Relaxed structures: Fm-3m ZrN(100) on Immm V3B4(001)

8 cells of ZrN(100) on 9 of V3B4(001), with [010] along [100]; the film is strained by −1.0% and −2.8% in the plane and +0.8% along its normal. The learned potential PET-MAD placed the film on the substrate, for up to three pairs of terminations. DFT then relaxed up to 6 Å on each side of the interface, with the rest of the substrate held and the rest of the film rigid, and the same atoms of each slab alone.

The interface (72 B, 48 N, 54 V and 48 Zr atoms), relaxed in r2SCAN+rVV10:
222
Lattice="8.9014 0 0 0 9.0656 0 0 0 38.4" pbc="T T F"
V 0.001 1.509 6.549
V 2.968 1.509 6.549
V 5.935 1.509 6.549
V 0.001 4.531 6.549
V 2.968 4.531 6.549
V 5.935 4.531 6.549
V 0.001 7.553 6.549
V 2.968 7.553 6.549
V 5.935 7.553 6.549
B 1.486 3.016 7.068
B 4.453 3.016 7.068
B 7.42 3.016 7.068
B 1.486 6.038 7.068
B 4.453 6.038 7.068
B 7.42 6.038 7.068
B 1.486 9.06 7.068
B 4.453 9.06 7.068
B 7.42 9.06 7.068
B 0 3.021 8.035
B 2.967 3.021 8.035
B 5.934 3.021 8.035
B 0 6.042 8.035
B 2.967 6.042 8.035
B 5.934 6.042 8.035
B 0 9.064 8.035
B 2.967 9.064 8.035
B 5.934 9.064 8.035
V 1.483 1.51 8.934
V 4.45 1.51 8.934
V 7.418 1.51 8.934
V 1.483 4.532 8.934
V 4.45 4.532 8.934
V 7.418 4.532 8.934
V 1.483 7.554 8.934
V 4.45 7.554 8.934
V 7.418 7.554 8.934
B -0.001 3.02 9.765
B 2.966 3.02 9.765
B 5.934 3.02 9.765
B -0.001 6.042 9.765
B 2.966 6.042 9.765
B 5.934 6.042 9.765
B -0.001 9.064 9.765
B 2.966 9.064 9.765
B 5.934 9.064 9.765
B 1.484 0 10.698
B 4.451 0 10.698
B 7.418 0 10.698
B 1.484 3.022 10.698
B 4.451 3.022 10.698
B 7.418 3.022 10.698
B 1.484 6.044 10.698
B 4.451 6.044 10.698
B 7.418 6.044 10.698
V 0 1.511 11.367
V 2.967 1.511 11.367
V 5.934 1.511 11.367
V 0 4.533 11.367
V 2.967 4.533 11.367
V 5.934 4.533 11.367
V 0 7.555 11.367
V 2.967 7.555 11.367
V 5.934 7.555 11.367
V 1.484 0 13.007
V 4.451 0 13.007
V 7.418 0 13.007
V 1.484 3.022 13.007
V 4.451 3.022 13.007
V 7.418 3.022 13.007
V 1.484 6.044 13.007
V 4.451 6.044 13.007
V 7.418 6.044 13.007
B 2.967 1.513 13.679
B 5.936 1.509 13.681
B 8.899 1.51 13.681
B 0.004 4.533 13.677
B 2.967 4.533 13.679
B 5.93 4.533 13.677
B 2.967 7.553 13.679
B 5.936 7.556 13.681
B 8.899 7.556 13.681
B 1.484 1.513 14.609
B 4.45 1.513 14.609
B 7.418 1.504 14.619
B 1.486 4.533 14.613
B 4.448 4.533 14.613
B 7.418 4.533 14.597
B 1.484 7.552 14.609
B 4.45 7.552 14.609
B 7.418 7.562 14.619
V 2.967 0 15.447
V 5.937 0 15.477
V 8.897 0 15.477
V 0.001 3.018 15.457
V 2.967 3.033 15.463
V 5.932 3.018 15.457
V 0.001 6.048 15.457
V 2.967 6.032 15.463
V 5.932 6.048 15.457
B 1.476 1.528 16.347
B 4.457 1.527 16.346
B 7.417 4.533 16.308
B 1.476 7.538 16.346
B 4.457 7.538 16.346
B 7.417 1.484 16.378
B 1.499 4.533 16.364
B 4.434 4.533 16.364
B 7.417 7.582 16.378
B 5.943 1.478 17.29
B 8.892 1.478 17.29
B 2.966 1.572 17.277
B 0.019 4.533 17.276
B 2.967 4.533 17.321
B 5.914 4.533 17.276
B 2.966 7.494 17.278
B 5.943 7.588 17.29
B 8.891 7.588 17.29
V 1.615 0 17.823
V 4.317 0 17.825
V 7.417 3.105 17.821
V 7.417 5.96 17.822
V 1.413 2.979 17.91
V 4.52 2.98 17.909
V 1.413 6.086 17.91
V 4.52 6.086 17.909
V 7.417 0 18.047
N 2.968 0.001 20.115
Zr 2.968 2.219 20.139
Zr 0.707 4.534 20.111
Zr 5.229 4.534 20.109
Zr 2.968 6.849 20.138
N 7.418 0.001 20.207
N 7.418 4.534 20.177
Zr 0.713 0.001 20.253
Zr 5.223 0.002 20.253
Zr 7.419 2.231 20.256
N 0.774 2.303 20.328
N 5.162 2.303 20.329
N 0.774 6.764 20.328
N 5.162 6.764 20.329
Zr 7.419 6.837 20.256
N 2.968 4.534 20.523
Zr 2.968 0.001 22.533
N 0.731 4.534 22.548
N 5.205 4.534 22.549
N 0.748 0.001 22.561
N 5.188 0.001 22.562
Zr 7.419 0.001 22.553
Zr 0.758 2.292 22.611
N 2.968 2.254 22.551
Zr 5.177 2.291 22.611
N 7.419 2.274 22.562
Zr 2.968 4.534 22.56
Zr 7.418 4.534 22.556
Zr 0.758 6.776 22.611
N 2.968 6.814 22.551
Zr 5.178 6.776 22.611
N 7.419 6.794 22.562
Zr 0.743 0.001 24.914
N 2.969 0.001 24.914
Zr 5.194 0.001 24.914
N 7.419 0.001 24.914
N 0.743 2.267 24.914
Zr 2.969 2.267 24.914
N 5.194 2.267 24.914
Zr 7.419 2.267 24.914
Zr 0.743 4.534 24.914
N 2.969 4.534 24.914
Zr 5.194 4.534 24.914
N 7.419 4.534 24.914
N 0.743 6.8 24.914
Zr 2.969 6.8 24.914
N 5.194 6.8 24.914
Zr 7.419 6.8 24.914
N 0.743 0.001 27.223
Zr 2.969 0.001 27.223
N 5.194 0.001 27.223
Zr 7.419 0.001 27.223
Zr 0.743 2.267 27.223
N 2.969 2.267 27.223
Zr 5.194 2.267 27.223
N 7.419 2.267 27.223
N 0.743 4.534 27.223
Zr 2.969 4.534 27.223
N 5.194 4.534 27.223
Zr 7.419 4.534 27.223
Zr 0.743 6.8 27.223
N 2.969 6.8 27.223
Zr 5.194 6.8 27.223
N 7.419 6.8 27.223
Zr 0.742 -0.001 29.513
Zr 5.192 -0.001 29.513
N 0.743 2.265 29.546
Zr 2.967 2.266 29.513
N 5.194 2.265 29.546
Zr 7.418 2.266 29.513
Zr 0.742 4.532 29.513
N 2.968 4.532 29.546
Zr 5.192 4.532 29.513
N 7.419 4.532 29.546
N 0.743 6.798 29.546
Zr 2.967 6.798 29.513
N 5.194 6.798 29.546
Zr 7.418 6.798 29.513
N 2.968 9.065 29.546
N 7.419 9.065 29.546
Zr 2.968 0 31.715
Zr 7.418 0 31.715
Zr 0.742 2.267 31.715
Zr 5.193 2.267 31.715
Zr 2.968 4.533 31.715
Zr 7.418 4.533 31.715
Zr 0.742 6.799 31.715
Zr 5.193 6.799 31.715
N 0.743 0 31.935
N 5.194 0 31.935
N 2.969 2.267 31.935
N 7.419 2.267 31.935
N 0.743 4.533 31.935
N 5.194 4.533 31.935
N 2.969 6.799 31.935
N 7.419 6.799 31.935

The strained slab of Fm-3m ZrN(100) alone (48 N and 48 Zr atoms), relaxed in r2SCAN+rVV10:
96
Lattice="8.9014 0 0 0 9.0656 0 0 0 25.6" pbc="T T F"
N 2.954 0.002 6.967
N 7.405 0.002 6.968
N 0.729 2.269 6.967
N 5.179 2.269 6.967
N 2.954 4.535 6.967
N 7.405 4.535 6.967
N 0.729 6.801 6.967
N 5.179 6.801 6.967
Zr 0.729 0.002 7.134
Zr 5.179 0.002 7.134
Zr 2.954 2.269 7.134
Zr 7.405 2.269 7.134
Zr 0.729 4.535 7.134
Zr 5.179 4.535 7.134
Zr 2.954 6.801 7.134
Zr 7.405 6.801 7.134
N 0.729 0.002 9.325
N 5.179 0.002 9.325
N 2.954 2.269 9.325
N 7.405 2.269 9.325
N 0.729 4.535 9.325
N 5.179 4.535 9.325
N 2.954 6.802 9.325
N 7.405 6.802 9.325
Zr 2.954 0.002 9.366
Zr 7.405 0.003 9.366
Zr 0.728 2.269 9.366
Zr 5.179 2.269 9.366
Zr 2.954 4.535 9.366
Zr 7.405 4.535 9.366
Zr 0.729 6.802 9.366
Zr 5.179 6.801 9.366
Zr 0.729 0.002 11.646
N 2.954 0.002 11.646
Zr 5.179 0.002 11.646
N 7.405 0.002 11.646
N 0.729 2.269 11.646
Zr 2.954 2.269 11.646
N 5.179 2.269 11.646
Zr 7.405 2.269 11.646
Zr 0.729 4.535 11.646
N 2.954 4.535 11.646
Zr 5.179 4.535 11.646
N 7.405 4.535 11.646
N 0.729 6.801 11.646
Zr 2.954 6.801 11.646
N 5.179 6.801 11.646
Zr 7.405 6.801 11.646
N 0.729 0.002 13.954
Zr 2.954 0.002 13.954
N 5.179 0.002 13.954
Zr 7.405 0.002 13.954
Zr 0.729 2.269 13.954
N 2.954 2.269 13.954
Zr 5.179 2.269 13.954
N 7.405 2.269 13.954
N 0.729 4.535 13.954
Zr 2.954 4.535 13.954
N 5.179 4.535 13.954
Zr 7.405 4.535 13.954
Zr 0.729 6.801 13.954
N 2.954 6.801 13.954
Zr 5.179 6.801 13.954
N 7.405 6.801 13.954
Zr 0.727 0.001 16.244
Zr 5.177 0.001 16.244
Zr 2.952 2.267 16.244
Zr 7.403 2.267 16.244
Zr 0.727 4.533 16.244
Zr 5.177 4.533 16.244
Zr 2.952 6.8 16.244
Zr 7.403 6.8 16.244
N 2.953 0 16.277
N 7.404 0 16.277
N 0.728 2.267 16.277
N 5.179 2.267 16.277
N 2.953 4.533 16.277
N 7.404 4.533 16.277
N 0.728 6.8 16.277
N 5.179 6.8 16.277
Zr 2.953 0.002 18.446
Zr 7.404 0.002 18.446
Zr 0.728 2.268 18.446
Zr 5.178 2.268 18.446
Zr 2.953 4.534 18.446
Zr 7.404 4.534 18.446
Zr 0.728 6.801 18.446
Zr 5.178 6.801 18.446
N 0.729 0.002 18.667
N 5.179 0.002 18.667
N 2.954 2.268 18.667
N 7.405 2.268 18.667
N 0.729 4.534 18.667
N 5.179 4.534 18.667
N 2.954 6.801 18.667
N 7.405 6.801 18.667
